Relaxed structures from a DFT study of a regular Si-O bond near the interface of SiO2 on Si0.75Ge0.25(001) strained to Si

They can include metastable forms and reference structures, such as a clean host or a free molecule. Learned potentials proposed many of the starting structures, and made any amorphous part.

A reaction's end (Ge20H8O69Si113), relaxed in HSE06:
210
Lattice="10.8886 0 0 0 10.8886 0 0.5327 0.1803 30.2467" pbc="T T T"
O 2.828 8.196 0.17
O 8.327 2.718 0.27
Si 4.422 4.129 0.645
Si 1.672 7.102 0.613
Si 3.946 9.319 0.644
Si 1.296 1.274 0.711
Si 7.255 1.571 0.776
Si 7.472 7.386 0.781
Si 9.165 9.114 0.76
Si 9.447 3.78 0.855
Si 2.831 5.423 1.859
Si 2.828 0.034 1.981
Si 8.331 5.529 1.983
Si 0.108 8.205 1.978
Si 5.593 8.207 1.953
Si 5.687 2.774 2.062
Si 8.299 10.855 2.103
Si 0.054 2.597 2.18
Si 4.214 1.409 3.325
Si 1.51 4.068 3.314
Si 4.213 6.784 3.27
Si 7.005 4.156 3.402
Si 9.707 6.813 3.383
Si 1.477 9.554 3.355
Si 6.86 9.556 3.413
Si 9.616 1.282 3.529
Si 2.88 2.764 4.711
Ge 5.54 5.451 4.748
Si 2.876 8.177 4.66
Si 8.303 8.194 4.712
Ge 5.508 0.029 4.786
Si 8.314 2.764 4.782
Ge 0.147 5.41 4.756
Ge 0.128 10.823 4.847
Ge 1.537 6.837 6.129
Ge 6.948 6.848 6.148
Si 4.155 9.509 6.142
Ge 1.521 1.403 6.152
Ge 6.926 1.42 6.172
Si 4.194 4.082 6.155
Si 9.664 4.067 6.178
Si 9.611 9.481 6.195
Si 8.307 5.437 7.521
Si 2.873 5.451 7.532
Si 5.543 8.204 7.524
Si 11.003 8.155 7.534
Si 2.845 10.88 7.533
Si 8.287 10.895 7.534
Si 11.012 2.734 7.553
Si 5.546 2.765 7.552
Si 4.181 1.389 8.873
Si 9.624 1.381 8.9
Si 1.516 4.078 8.88
Si 6.949 4.095 8.896
Si 4.198 6.84 8.899
Si 9.649 6.796 8.886
Si 1.476 9.519 8.884
Si 6.916 9.546 8.884
Si 8.287 8.177 10.212
Si 2.869 2.748 10.263
Si 8.299 2.757 10.285
Ge 11.017 5.411 10.266
Ge 5.566 5.455 10.279
Si 2.849 8.205 10.271
Ge 5.524 10.913 10.264
Ge 10.97 10.863 10.272
Ge 1.497 1.375 11.65
Si 9.588 9.478 11.644
Ge 6.887 1.425 11.693
Si 4.202 4.091 11.675
Si 9.668 4.068 11.69
Ge 1.508 6.81 11.683
Ge 6.956 6.86 11.689
Si 4.168 9.564 11.678
Si 8.357 5.472 13.039
Si 10.924 8.12 13.02
Si 5.545 8.248 13.034
Si 8.215 10.826 12.982
Si 11.027 2.712 13.055
Si 5.511 2.795 13.123
Si 2.913 5.454 13.072
Si 2.808 10.886 13.078
Si 9.593 1.269 14.265
Si 1.408 9.441 14.338
Si 1.543 4.076 14.39
Si 6.994 4.168 14.391
Si 4.242 6.909 14.419
Si 4.094 1.422 14.456
Si 9.611 6.834 14.505
Si 6.88 9.558 14.455
Si 8.35 2.706 15.614
Si 10.881 10.751 15.626
Ge 11.073 5.436 15.788
Ge 5.848 5.744 15.775
Si 2.752 8.162 15.779
Ge 5.457 10.954 15.804
Si 3.014 2.959 15.892
Si 8.28 8.278 15.864
O 1.05 0.901 16.324
Si 10.04 3.639 16.923
Si 7.052 1.363 16.986
Si 4.306 4.55 16.964
Si 3.954 9.631 17.115
Si 1.825 6.48 17.17
Si 9.771 9.442 17.213
Si 0.791 2.06 17.422
O 2.299 2.672 17.394
O 3.147 5.586 17.38
Ge 6.964 7.154 17.51
O 8.047 0.177 17.557
O 10.732 8.155 17.684
H 3.051 10.543 17.87
O 6.595 2.129 18.343
H 9.561 3.991 18.269
O 4.974 4.139 18.385
H 7.708 10.69 18.378
Si 5.361 8.556 18.606
H 9.504 9.873 18.605
O 1.351 6.556 18.746
O 11.197 1.341 18.784
Si 6.236 3.49 19.119
Si 10.864 7.322 19.072
O 7.524 4.471 19.202
O 9.629 6.285 19.256
Si 8.034 6.004 19.414
O 6.011 9.838 19.462
O 4.746 7.559 19.76
Si 10.893 1.287 20.359
O 11.039 8.227 20.391
O 5.771 3.143 20.605
O 9.3 1.188 20.713
Si 5.646 10.412 20.95
O 0.677 10.806 20.917
O 4.654 0.79 20.975
O 0.603 2.63 20.986
O 7.759 6.347 20.989
O 3.201 2.922 21.278
Si 4.562 7.68 21.367
Si 4.678 2.335 21.463
Si 10.915 9.424 21.458
O 7.033 10.905 21.588
O 1.586 4.966 21.696
O 3.05 7.255 21.735
O 9.335 9.677 21.735
Si 8.6 0.226 21.828
O 4.917 9.216 21.764
Si 1.749 3.346 21.855
O 5.54 6.713 22.2
Si 7.025 6.127 22.418
Si 2.354 6.071 22.587
O 0.753 9.072 22.843
O 6.963 4.566 22.861
O 5.205 2.508 22.984
O 8.794 0.861 23.289
O 1.508 2.829 23.361
O 3.504 5.243 23.363
O 7.728 6.962 23.614
O 1.38 6.707 23.702
Si 6.207 3.481 23.806
H 1.96 3.248 24.097
Si 0.671 8.095 24.12
O 10.038 7.778 24.486
O 7.246 2.539 24.597
Si 8.121 1.187 24.714
O 5.346 4.303 24.904
Si 3.949 5.099 24.899
Si 8.608 7.238 24.942
O 7.199 10.809 25.168
O 1.383 8.777 25.38
O 2.756 4.221 25.566
O 4.108 6.556 25.556
O 9.337 1.46 25.738
O 8.768 5.84 25.757
O 7.967 8.38 25.905
O 5.449 8.835 25.972
H 2.873 10.662 26.139
Si 6.891 9.565 26.168
O 0.764 2.71 26.409
Si 4.541 7.665 26.65
Si 2.144 9.483 26.618
Si 10.158 2.252 26.872
Si 2.039 3.586 26.866
O 9.355 3.625 27.217
Si 8.978 5.206 27.23
O 3.208 8.391 27.215
O 3.123 2.642 27.595
O 5.297 4.171 27.666
O 1.063 9.957 27.73
O 6.924 10.2 27.664
O 1.628 4.8 27.834
O 5.374 6.852 27.789
O 5.372 1.466 27.994
O 7.598 5.396 28.039
O 10.184 6.036 27.953
O 10.342 1.194 28.091
Si 4.575 2.843 28.267
Si 6.02 5.469 28.339
Si 6.156 0.25 28.736
Si 0.583 5.543 28.81
Si 11.033 10.777 28.779
O 9.94 9.766 29.43
O 1.387 6.74 29.534
H 7.726 7.327 29.594
O 5.111 10.212 29.555
O 7.223 0.951 29.717
O 4.425 3.149 29.849
O 10.921 4.47 29.873
O 5.785 5.379 29.945
O 1.012 0.363 30.05
H 2.387 2.428 30.021
